Relaxed point defects in InGaSb2 (P-4m2)

Each is one defect in a periodic cell, named by the atoms that it adds and removes. Nearby atoms may have rearranged, and its site needn't be the most stable one. Unless it was free, the lattice is the bulk crystal's, which may come from another functional.

One interstitial Co atom (CoGa12In12Sb24, charge +3, atomic moments summing to 3.2 μB), loosely relaxed in r2SCAN+rVV10:
49
Lattice="-4.4547 -8.9094 -6.3464 4.4547 -8.9094 6.3464 -8.9094 4.4547 6.3464" pbc="T T T"
Ga -2.244 -11.141 -3.16
Ga -6.729 -6.698 -3.132
Ga -2.23 -6.687 -3.097
Sb -2.238 -13.371 -1.715
Sb -6.667 -8.932 -1.718
Sb -2.223 -8.93 -1.701
Sb -6.655 -4.449 -1.722
Sb -2.228 -4.444 -1.695
In -4.464 -13.348 -0.007
In -0.038 -13.315 0.004
In -8.89 -8.912 -0.018
In -4.455 -8.907 0
In -0.008 -8.901 0.019
In -8.861 -4.498 -0.008
In -4.461 -4.475 0.017
In -0.014 -4.465 0.02
In -0.038 -0.047 -0.009
Sb 0.028 -15.593 1.683
Sb -4.429 -11.132 1.689
Sb 0.008 -11.125 1.707
Sb -8.933 -6.703 1.713
Sb -4.435 -6.703 1.707
Sb 0 -6.682 1.702
Sb -8.944 -2.223 1.697
Sb -4.45 -2.231 1.676
Sb -0.001 -2.234 1.697
Ga -6.668 -11.128 3.103
Ga -6.672 -6.632 3.126
Ga -2.225 -11.136 3.17
Ga 2.214 -11.133 3.2
Ga -2.215 -6.682 3.181
Ga 2.221 -6.679 3.171
Ga -6.614 -2.227 3.207
Ga -2.227 -2.239 3.172
Sb -2.217 -8.915 4.629
Sb 2.214 -8.893 4.635
Sb -2.226 -4.458 4.627
Sb -6.685 -13.327 4.652
Sb -6.681 -8.94 4.664
Sb -6.697 -4.457 4.666
Sb -6.697 0.003 4.67
In -4.405 -8.854 6.347
In -4.432 -4.431 6.336
Co -6.691 -11.148 6.4
In -0.01 -8.91 6.353
Sb 0.007 -6.667 8.021
Sb -4.469 -2.216 8.047
Sb -4.478 -6.648 8.061
Ga -2.215 -6.74 9.476

One interstitial Co atom (CoGa12In12Sb24, charge +1, atomic moments summing to 1.9 μB), loosely relaxed in r2SCAN+rVV10:
49
Lattice="-4.4547 -8.9094 -6.3464 4.4547 -8.9094 6.3464 -8.9094 4.4547 6.3464" pbc="T T T"
Co -3.292 -8.894 -3.874
Ga -6.723 -6.667 -3.19
Sb -2.2 -13.34 -1.726
Sb -6.669 -8.894 -1.732
Sb -2.213 -4.451 -1.726
Sb -6.64 -4.437 -1.741
Sb -2.178 -8.901 -1.601
In -4.431 -13.343 -0.039
In -8.887 -8.904 -0.022
In -4.481 -8.9 0.015
In -4.432 -4.456 -0.023
In -8.861 -4.436 -0.045
Sb -8.89 -6.662 1.645
Sb -8.901 -2.21 1.641
Sb -4.459 -2.218 1.649
Sb -0.042 -15.532 1.662
Sb -4.446 -11.139 1.666
Sb 0.012 -11.14 1.665
Sb -4.449 -6.664 1.677
Sb 0.009 -6.63 1.674
Sb -0.046 -2.251 1.676
Ga -6.673 -11.126 3.126
Ga -2.218 -11.12 3.138
Ga -11.107 -6.692 3.124
Ga -6.677 -6.667 3.142
Ga -2.22 -6.669 3.148
Ga -11.116 -2.19 3.122
Ga -6.682 -2.207 3.125
Ga -2.271 -2.218 3.169
Sb -6.621 -13.352 4.586
Sb -6.607 -8.903 4.587
Sb -2.163 -8.898 4.603
Sb 2.263 -8.899 4.606
Sb -6.631 -4.432 4.587
Sb -2.206 -4.444 4.618
Sb -6.621 0.024 4.58
In -8.85 -13.349 6.26
In -8.831 -8.862 6.251
In -4.388 -8.891 6.298
In 0.055 -8.905 6.315
In -4.428 -4.445 6.321
In -8.844 -0.002 6.251
In -8.762 -4.425 6.369
Sb -4.45 -6.675 7.998
Sb 0.002 -6.67 7.982
Sb -4.448 -2.219 8.007
Ga -6.667 -6.681 9.481
Ga -2.217 -6.665 9.456
Ga -6.667 -2.205 9.487

One interstitial Co atom (CoGa12In12Sb24, charge -1), loosely relaxed in r2SCAN+rVV10:
49
Lattice="-4.4547 -8.9094 -6.3464 4.4547 -8.9094 6.3464 -8.9094 4.4547 6.3464" pbc="T T T"
Sb -4.418 -6.815 -4.446
Co -3.943 -9.262 -3.669
Ga -2.33 -10.983 -3.255
Ga -6.746 -6.612 -3.156
Ga -2.209 -6.368 -3.045
Sb -6.306 -8.985 -1.987
Sb -2.207 -13.224 -1.736
Sb -2.297 -8.652 -1.724
Sb -6.742 -4.425 -1.64
Sb -2.174 -4.212 -1.585
In -8.553 -8.905 -0.14
In -0.002 -13.608 0.001
In -4.434 -13.337 -0.049
In -0.074 -9.086 -0.034
In -4.469 -4.461 0
In -4.385 -8.878 0.096
In -8.963 -4.44 0.083
In 0.038 -0.238 0.111
Sb -0.017 -11.304 1.7
Sb -4.482 -11.155 1.71
Sb -0.023 -6.809 1.672
Sb -8.947 -6.731 1.667
Sb -4.526 -6.641 1.75
Sb -0.225 -2.545 1.73
Sb -8.988 -2.17 1.733
Sb -4.618 -2.221 1.657
Ga -2.435 -2.393 3.124
Ga -6.727 -11.126 3.183
Ga -2.241 -11.148 3.19
Ga 2.187 -10.978 3.21
Ga -2.25 -6.686 3.168
Ga -6.765 -6.622 3.203
Ga 2.198 -6.558 3.171
Ga -6.771 -2.176 3.196
Sb -6.685 -8.888 4.647
Sb -2.211 -8.905 4.64
Sb -6.512 0.035 4.647
Sb -6.701 -13.346 4.675
Sb 2.303 -8.766 4.694
Sb -2.288 -4.512 4.7
Sb -6.713 -4.412 4.681
In -4.444 -8.893 6.344
In 0.035 -8.881 6.338
In -8.75 -0.165 6.282
In -4.501 -4.454 6.414
Sb -0.038 -6.647 8.018
Sb -4.478 -2.157 8.011
Sb -4.502 -6.685 8.081
Ga -2.249 -6.645 9.529

One interstitial Co atom (CoGa12In12Sb24, atomic moments summing to 1.1 μB), loosely relaxed in r2SCAN+rVV10:
49
Lattice="-4.4547 -8.9094 -6.3464 4.4547 -8.9094 6.3464 -8.9094 4.4547 6.3464" pbc="T T T"
Co -3.258 -8.9 -3.856
Ga -6.752 -6.673 -3.199
Sb -2.181 -13.313 -1.753
Sb -6.662 -8.898 -1.739
Sb -2.2 -4.488 -1.748
Sb -6.655 -4.443 -1.74
Sb -2.187 -8.897 -1.61
In -4.411 -13.332 -0.059
In -8.871 -8.898 -0.039
In -4.471 -8.893 0.008
In -4.422 -4.46 -0.046
In -8.875 -4.429 -0.029
Sb -8.868 -6.665 1.642
Sb -8.887 -2.192 1.634
Sb -4.471 -2.222 1.64
Sb -0.067 -15.588 1.694
Sb -4.45 -11.131 1.664
Sb 0.009 -11.143 1.658
Sb -4.446 -6.66 1.681
Sb 0.022 -6.632 1.658
Sb -0.067 -2.198 1.71
Ga -6.674 -11.13 3.126
Ga -2.216 -11.128 3.137
Ga -2.204 -6.667 3.131
Ga -11.089 -6.635 3.1
Ga -11.101 -2.251 3.09
Ga -6.683 -2.199 3.127
Ga -6.668 -6.673 3.153
Ga -2.29 -2.219 3.164
Sb -6.62 -13.359 4.577
Sb -6.622 -8.912 4.606
Sb -2.151 -8.893 4.59
Sb 2.302 -8.901 4.614
Sb -6.638 -4.429 4.593
Sb -2.208 -4.449 4.616
Sb -6.642 0.025 4.6
In -8.809 -13.354 6.299
In -8.85 -8.916 6.296
In -4.377 -8.878 6.287
In 0.077 -8.903 6.304
In -4.429 -4.44 6.326
In -8.862 0.055 6.295
In -8.794 -4.431 6.354
Sb -4.472 -6.673 8.002
Sb -0.025 -6.665 7.969
Sb -4.453 -2.207 8.007
Ga -6.686 -6.693 9.501
Ga -2.236 -6.677 9.453
Ga -6.671 -2.203 9.498

One interstitial Co atom (CoGa12In12Sb24, charge +2, atomic moments summing to 2.5 μB), loosely relaxed in r2SCAN+rVV10:
49
Lattice="-4.4547 -8.9094 -6.3464 4.4547 -8.9094 6.3464 -8.9094 4.4547 6.3464" pbc="T T T"
Co -3.372 -8.891 -3.911
Ga -6.73 -6.669 -3.164
Sb -2.228 -13.342 -1.725
Sb -6.67 -8.896 -1.719
Sb -6.638 -4.432 -1.74
Sb -2.221 -4.449 -1.73
Sb -2.182 -8.894 -1.594
In -4.452 -13.338 -0.028
In -8.891 -8.908 -0.015
In -4.489 -8.896 0.026
In -4.437 -4.455 -0.021
In -8.856 -4.437 -0.045
Sb -8.865 -6.66 1.639
Sb -8.868 -2.211 1.63
Sb -4.44 -2.219 1.645
Sb -0.048 -15.568 1.677
Sb 0.006 -11.15 1.679
Sb -4.443 -11.136 1.67
Sb -4.443 -6.659 1.678
Sb 0.007 -6.629 1.686
Sb -0.051 -2.226 1.688
Ga -6.673 -11.124 3.128
Ga -2.226 -11.115 3.146
Ga -11.048 -6.662 3.137
Ga -6.665 -6.674 3.149
Ga -11.043 -2.22 3.136
Ga -6.66 -2.21 3.128
Ga -2.226 -6.668 3.154
Ga -2.274 -2.22 3.194
Sb -6.609 -13.35 4.585
Sb -6.609 -8.908 4.59
Sb -2.181 -8.894 4.606
Sb 2.204 -8.901 4.587
Sb -6.625 -4.436 4.578
Sb -2.214 -4.45 4.624
Sb -6.608 0.022 4.575
In -8.839 -8.856 6.235
In -8.834 -0.019 6.233
In -4.401 -8.88 6.303
In 0.019 -8.897 6.33
In -4.435 -4.443 6.322
In -8.739 -4.431 6.369
Sb -4.433 -6.669 7.997
Sb 0.011 -6.662 7.988
Sb -4.437 -2.221 8.005
Ga -6.652 -6.689 9.456
Ga -2.211 -6.664 9.464
Ga -6.655 -2.197 9.466
In -4.432 -4.45 12.519
